Relaxed surfaces of NF3 (P213)

Miller indices refer to the conventional cell with roughly a = 6.0 Å. A slab's termination, or an adsorbate's site, needn't be the most stable one. Unless it was free, the lattice is the bulk crystal's, which may come from another functional.

A (100) slab (24 F and 8 N atoms), relaxed in r2SCAN+rVV10 with the first 14 atoms held:
32
Lattice="6.0162 0 0 0 6.0162 0 0 0 24.3983" pbc="T T F"
F 2.88 4.235 10.194
F 4.789 0.501 10.567
N 3.079 2.937 10.624
N 0.071 0.071 10.766
F 1.781 2.507 10.823
F 5.888 4.789 11.196
F 3.509 3.136 11.922
F 2.507 0.128 12.476
F 0.128 1.781 13.202
N 5.945 3.079 13.632
F 4.235 5.515 13.575
F 1.227 3.509 13.831
N 2.937 5.945 13.774
F 3.136 1.227 14.204
F 2.576 0.046 6.407
F 0.316 1.743 7.209
N 0.065 3.054 7.56
N 2.96 0.009 7.731
F 4.169 5.363 7.65
F 1.342 3.522 7.811
F 3.368 1.312 7.942
F 5.582 2.912 8.839
F 0.502 5.889 9.47
F 5.515 2.881 14.928
F 0.434 5.92 15.559
F 2.648 4.32 16.457
F 4.674 0.514 16.587
F 1.847 2.354 16.748
N 3.057 3.017 16.667
N 5.951 0.046 16.838
F 5.701 4.751 17.189
F 3.44 3.055 17.992

A (111) slab (36 F and 12 N atoms), relaxed in r2SCAN+rVV10 with the first 16 atoms held:
48
Lattice="8.5082 0 0 4.2541 7.3683 0 0 0 21.8619" pbc="T T F"
F 9.022 3.266 9.933
F 6.826 5.29 9.933
F 9.677 6.18 9.933
F 3.809 1.302 10.363
F 5.476 2.648 10.363
F 3.477 3.418 10.363
N 8.408 2.398 10.816
N 10.735 6.082 10.816
N 6.381 6.256 10.816
N 4.254 2.456 10.979
F 6.644 0.031 11.202
F 0.958 1.599 11.202
F 5.159 5.739 11.202
F 8.245 3.201 11.928
F 10.122 5.54 11.928
F 7.158 5.996 11.928
F 6.807 0.216 6.524
F 1.038 1.365 6.524
F 4.917 5.787 6.524
F 7.974 3.798 6.927
F 9.741 5.007 6.927
F 7.81 5.932 6.927
N 2.18 1.167 7.275
N 6.408 1.304 7.275
N 4.175 4.897 7.275
N 8.508 4.912 7.542
F 5.156 0.903 7.701
F 2.458 2.452 7.701
F 5.148 4.013 7.701
F 1.664 0.601 8.425
F 7.156 1.141 8.425
F 3.942 5.627 8.425
F 4.622 0.705 13.38
F 2.554 3.013 13.38
F 5.587 3.65 13.38
F 1.228 0.137 13.699
F 7.775 0.995 13.699
F 3.759 6.236 13.699
N 0 0 14.317
N 6.532 3.765 14.38
N 10.49 3.774 14.38
N 8.503 7.197 14.38
F 9.652 2.856 14.987
F 6.156 4.95 14.987
F 9.717 6.931 14.987
F 3.665 0.683 15.293
F 6.084 2.832 15.293
F 3.013 3.853 15.293

A (210) slab (48 F and 16 N atoms), relaxed in r2SCAN+rVV10 with the first 25 atoms held:
64
Lattice="6.0162 0 0 0 13.4526 0 0 0 24.5317" pbc="T T F"
N 2.937 13.358 10.44
N 5.945 6.821 10.504
F 5.515 5.571 10.906
F 5.888 9.765 10.944
F 1.227 6.835 10.977
F 0.501 11.802 11.154
F 1.781 3.697 11.427
N 3.079 4.067 11.722
F 3.136 0.101 11.793
F 0.128 1.244 11.841
N 0.071 10.73 11.912
F 4.789 11.101 12.208
F 3.509 2.996 12.481
F 2.88 5.032 12.691
F 4.235 7.962 12.657
F 2.507 9.226 12.728
N 2.937 7.977 13.131
N 5.945 1.44 13.194
F 5.515 0.19 13.596
F 5.888 4.384 13.634
F 1.227 1.454 13.668
F 0.501 6.421 13.844
F 1.781 11.769 14.117
N 3.079 12.139 14.413
F 3.136 8.172 14.484
F 2.814 6.44 7.308
F 4.868 12.004 7.309
F 4.297 4.9 7.394
F 0.497 10.668 7.608
N 2.974 5.129 7.711
F 3.021 9.308 7.827
F 5.128 1.936 7.905
N 5.756 11.598 8.286
F 0.605 12.677 8.342
F 0.714 3.189 8.576
N 5.852 2.228 9.042
N 3.689 9.414 9.027
F 3.038 5.268 9.085
F 0.129 6.625 9.15
F 3.007 10.456 9.636
F 3.201 8.324 9.719
F 4.951 2.998 9.754
F 2.514 1.155 10.035
F 4.239 13.343 9.971
N 0 5.376 14.592
F 0.214 9.012 14.666
F 4.707 5.774 14.77
F 3.541 11.026 15.08
F 2.325 3.559 15.295
F 2.884 13.027 15.456
N 3.298 2.647 15.657
N 0.056 9.896 15.718
F 4.251 3.47 16.227
F 5.971 1.283 16.307
F 1.251 9.753 16.39
F 5.204 9.198 16.536
F 5.931 12.601 16.469
N 2.256 6.28 16.677
F 2.734 2.067 16.774
F 1.036 6.892 16.909
N 0.16 0.275 17.23
F 3.136 7.22 17.172
F 2.278 5.326 17.673
F 5.026 0.354 17.986

A (211) slab (60 F and 20 N atoms), relaxed in r2SCAN+rVV10 with the first 33 atoms held:
80
Lattice="8.5082 0 0 0 10.4203 0 0 0 26.385" pbc="T T F"
F 0.514 1.072 10.697
F 6.644 8.018 10.815
F 5.476 0.345 10.897
F 5.868 6.023 10.88
F 2.904 6.453 11.032
F 3.477 1.072 11.154
N 8.408 10.379 11.24
F 0.958 9.497 11.338
F 6.826 2.98 11.372
N 4.254 10.379 11.414
F 1.169 3.819 11.669
N 2.227 3.433 12.468
N 6.381 3.596 12.526
F 8.245 0.345 12.557
F 5.159 2.98 12.718
F 8.063 6.023 12.904
F 4.768 8.018 13.154
F 1.613 2.55 13.336
F 2.39 4.545 13.271
F 1.222 7.292 13.353
F 7.158 2.98 13.488
F 7.731 8.018 13.61
N 4.154 6.906 13.696
F 5.212 6.023 13.794
F 2.572 9.927 13.828
N 0 6.906 13.87
F 5.423 0.345 14.125
N 6.481 10.379 14.924
N 2.127 0.123 14.982
F 3.991 7.292 15.013
F 0.905 9.927 15.174
F 3.809 2.55 15.36
F 0.514 4.545 15.61
F 6.82 0.418 6.733
F 1.069 0.684 7.15
F 7.942 3.241 7.419
N 2.264 0.066 7.471
F 5.343 10.006 8.031
N 6.639 0.057 8.052
F 7.361 9.299 8.123
F 5.022 4.612 8.344
F 1.836 9.467 8.3
F 2.798 0.954 8.379
F 1.143 3.308 8.708
N 4.279 3.507 8.71
F 5.258 2.531 8.783
N 8.272 3.245 8.76
F 2.433 6.062 8.978
F 7.95 4.539 9.121
F 5.295 7.341 9.294
F 4.04 3.757 10.045
N 6.412 6.93 9.993
N 2.214 7.001 9.967
F 0.906 6.735 10.317
F 3.807 9.493 10.458
F 5.537 3.767 15.705
F 6.607 1.048 15.763
F 5.877 9.454 15.757
F 3.578 4.6 15.929
F 2.905 9.925 15.943
N 0.047 3.407 16.236
N 4.306 3.474 16.26
F 6.818 6.573 16.309
F 1.361 7.229 16.542
F 1.224 2.831 16.679
F 8.041 3.925 17.408
N 2.314 7.029 17.521
N 6.233 6.999 17.485
F 8.045 9.604 17.63
F 5.431 5.918 17.808
F 4.587 0.702 18.123
F 1.915 5.822 18.056
F 1.247 0.357 18.156
F 7.271 6.849 18.381
F 7.788 1.124 18.498
F 1.898 7.914 18.501
N 4.363 9.842 18.588
N 0.02 10.39 18.658
F 5.592 9.525 19.14
F 3.611 10.083 19.718

A (301) slab (72 F and 24 N atoms), relaxed in r2SCAN+rVV10 with the first 44 atoms held:
96
Lattice="6.0162 0 0 0 19.0248 0 0 0 25.6306" pbc="T T F"
N 5.945 7.699 10.392
F 5.888 15.8 10.524
N 0.071 17.167 10.527
F 4.789 17.638 10.474
F 1.227 8.044 10.717
F 3.509 14.002 10.691
F 0.501 4.071 11.135
F 4.235 10.029 11.108
N 3.079 0.907 11.299
F 2.88 2.274 11.301
F 1.781 0.436 11.352
N 2.937 10.374 11.433
F 0.128 12.312 11.477
F 5.515 7.1 11.561
F 2.507 16.681 12.167
F 3.136 11.469 12.251
N 5.945 13.407 12.295
F 5.888 2.483 12.427
N 0.071 3.85 12.429
F 4.789 4.321 12.376
F 3.509 0.685 12.593
F 1.227 13.752 12.62
F 0.501 9.779 13.038
F 4.235 15.737 13.011
N 3.079 6.614 13.201
F 2.88 7.981 13.204
F 1.781 6.143 13.254
N 2.937 16.082 13.336
F 0.128 18.019 13.379
F 5.515 12.808 13.463
F 2.507 3.363 14.07
N 5.945 0.089 14.197
F 3.136 17.177 14.154
F 5.888 8.19 14.329
N 0.071 9.557 14.332
F 4.789 10.028 14.279
F 1.227 0.434 14.522
F 3.509 6.392 14.496
F 4.235 2.419 14.913
F 0.501 15.486 14.94
N 3.079 12.321 15.104
F 2.88 13.689 15.106
N 2.937 2.764 15.238
F 1.781 11.851 15.157
F 5.996 11.032 6.945
F 2.164 17.806 7.015
F 3.295 0.56 7.399
N 3.082 8.679 7.498
F 3.019 10.06 7.459
F 4.241 17.667 7.495
F 0.257 0.91 7.599
F 1.745 8.345 7.603
N 3.093 18.311 7.903
F 2.816 5.597 8.229
N 0.287 11.404 8.239
N 0.028 1.989 8.425
F 5.259 12.26 8.539
F 3.527 8.458 8.785
F 1.294 2.226 8.927
F 5.944 10.273 8.944
F 4.014 4.133 9.231
F 0.503 17.389 9.236
N 2.831 4.83 9.379
N 3.056 14.219 9.404
F 2.896 15.593 9.393
F 5.425 1.386 9.506
F 1.747 13.79 9.493
F 0.128 6.604 9.573
F 3.176 5.764 10.336
F 2.513 10.978 10.263
F 0.168 4.7 15.295
F 5.521 18.511 15.367
F 3.136 3.86 16.057
F 2.417 9.078 16.125
F 4.755 15.699 16.138
F 5.904 13.895 16.237
N 0.048 15.269 16.226
N 5.839 5.634 16.252
F 1.006 6.331 16.4
F 3.511 12.099 16.394
F 2.936 0.191 16.686
F 4.302 8.238 16.704
F 0.519 2.006 16.846
F 2.251 17.229 17.092
N 3.036 8.475 17.205
F 5.824 4.866 17.401
N 3.295 18.085 17.392
N 0.085 11.177 17.728
F 4.753 2.119 18.027
F 3.265 9.554 18.032
N 0.073 1.784 18.133
F 1.233 11.822 18.135
F 0.011 0.404 18.171
F 0.287 9.904 18.232
F 5.172 11.682 18.616
F 2.988 18.456 18.685

A (221) slab (72 F and 24 N atoms), relaxed in r2SCAN+rVV10 with the first 34 atoms held:
96
Lattice="8.5082 0 0 4.2541 12.7623 0 0 0 25.6774" pbc="T T F"
F 6.826 12.402 10.713
F 9.467 3.523 10.933
F 8.245 5.263 11.196
N 6.481 0.642 11.347
N 2.127 0.809 11.299
F 9.022 10.454 11.264
F 6.644 2.014 11.36
F 11.985 10.718 11.636
F 0.905 0.417 11.812
F 5.476 9.976 11.846
F 3.809 8.682 12.212
N 8.408 9.859 12.349
F 2.904 0.862 12.441
F 5.423 6.168 12.476
N 4.254 9.96 12.491
F 5.868 0.423 12.565
F 2.572 5.312 12.718
F 9.467 9.195 12.938
F 8.245 10.935 13.201
F 4.768 3.364 13.269
N 10.635 6.481 13.305
N 6.481 6.314 13.352
F 6.644 7.686 13.365
F 7.731 3.628 13.642
F 9.414 6.089 13.817
F 1.222 2.886 13.851
F 8.063 1.591 14.218
N 4.154 2.769 14.355
F 2.904 6.534 14.446
N 8.508 2.869 14.496
F 5.423 11.84 14.482
F 5.868 6.095 14.57
F 11.08 10.984 14.724
F 5.212 2.105 14.944
F 0.84 2.267 6.594
F 6.524 0.754 7.073
N 2.05 2.133 7.252
N 6.451 2.12 7.27
F 2.482 3.441 7.303
F 7.874 10.407 7.287
F 4.981 12.068 7.32
F 5.119 2.282 7.597
F 7.927 12.425 8.002
N 4.211 11.378 8.237
N 8.194 11.134 8.417
F 9.574 11.113 8.379
F 7.057 2.256 8.503
F 1.638 1.926 8.554
F 9.42 8.103 8.599
F 6.881 6.68 8.76
F 5.153 10.553 8.822
N 10.604 7.748 9.222
F 12.535 12.328 9.22
F 9.092 4.827 9.275
N 6.454 7.877 9.298
F 11.208 8.976 9.387
F 3.499 5.075 9.647
F 5.176 7.555 9.713
F 5.497 4.358 9.932
F 3.835 3.033 10.202
N 8.435 4.209 10.322
F 5.421 0.499 10.47
N 4.248 4.312 10.522
F 10.175 7.476 10.505
F 7.135 7.906 10.499
F 3.991 3.847 15.205
F 2.314 0.613 15.437
F 4.681 8.924 15.364
N 6.475 11.999 15.362
N 10.599 12.103 15.374
F 7.747 9.312 15.603
F 9.718 8.495 15.748
F 8.015 7.233 16.038
F 9.496 11.59 16.032
N 8.501 8.474 16.401
F 11.503 12.234 16.408
F 9.85 4.718 16.508
N 4.293 8.282 16.524
F 5.879 11.692 16.57
F 6.801 4.129 16.65
F 5.487 8.214 17.22
F 3.64 9.293 17.197
F 8.827 1.921 17.283
N 2.329 5.133 17.378
N 6.161 5.107 17.384
F 3.565 2.177 17.46
F 10.412 6.412 17.694
F 5.508 1.343 17.799
F 5.366 4.35 18.227
F 7.162 5.514 18.241
F 3.757 0.207 18.271
N 4.276 1.478 18.414
N 8.466 1.49 18.544
F 1.997 4.443 18.525
F 7.949 2.645 19.095
F 1.187 1.408 19.173

A (201) slab (48 F and 16 N atoms), relaxed in r2SCAN+rVV10 with the first 30 atoms held:
64
Lattice="6.0162 0 0 0 13.4526 0 0 0 24.33" pbc="T T F"
F 1.781 12.947 10.038
N 5.945 6.821 10.115
N 3.079 13.421 10.052
F 2.88 1.321 10.248
F 0.501 3.124 10.338
F 1.227 7.117 10.486
F 2.507 10.08 10.452
F 5.515 6.063 11.187
F 4.235 9.026 11.154
F 3.509 13.019 11.302
F 5.888 1.369 11.391
N 2.937 9.322 11.524
N 0.071 2.722 11.587
F 4.789 3.196 11.602
F 0.128 11.234 11.841
F 3.136 10.29 12.489
F 1.781 4.876 12.728
N 3.079 5.349 12.743
N 5.945 12.202 12.806
F 2.88 6.702 12.939
F 0.501 8.506 13.028
F 2.507 2.009 13.143
F 1.227 12.498 13.176
F 4.235 0.955 13.844
F 5.515 11.444 13.878
F 3.509 4.947 13.992
F 5.888 6.75 14.082
N 2.937 1.25 14.215
N 0.071 8.103 14.278
F 4.789 8.577 14.292
F 5.779 1.516 6.416
N 2.975 7.958 7.335
F 2.899 9.334 7.334
F 1.55 1.098 7.519
F 1.649 7.608 7.497
N 0.328 1.732 7.654
F 2.694 4.845 7.656
F 0.684 11.38 7.714
F 4.646 11.361 8.314
F 5.647 0.832 8.438
F 4.133 3.474 8.454
F 3.487 7.709 8.595
N 2.853 3.94 8.688
F 5.92 9.712 8.808
N 5.907 11.095 8.807
F 0.124 5.849 9.153
F 3.057 4.777 9.766
F 0.049 3.294 14.564
F 3.132 2.222 15.177
N 2.899 10.429 15.523
F 2.912 11.813 15.522
N 5.861 4.132 15.642
F 0.479 0.363 15.735
F 1.125 4.597 15.876
F 2.639 7.24 15.892
F 1.637 10.163 16.016
F 3.692 10.145 16.616
F 5.702 3.227 16.674
N 3.336 6.339 16.676
F 4.657 0.464 16.833
F 4.558 6.973 16.811
N 5.983 0.113 16.995
F 5.907 12.19 16.996
F 2.771 6.556 17.914
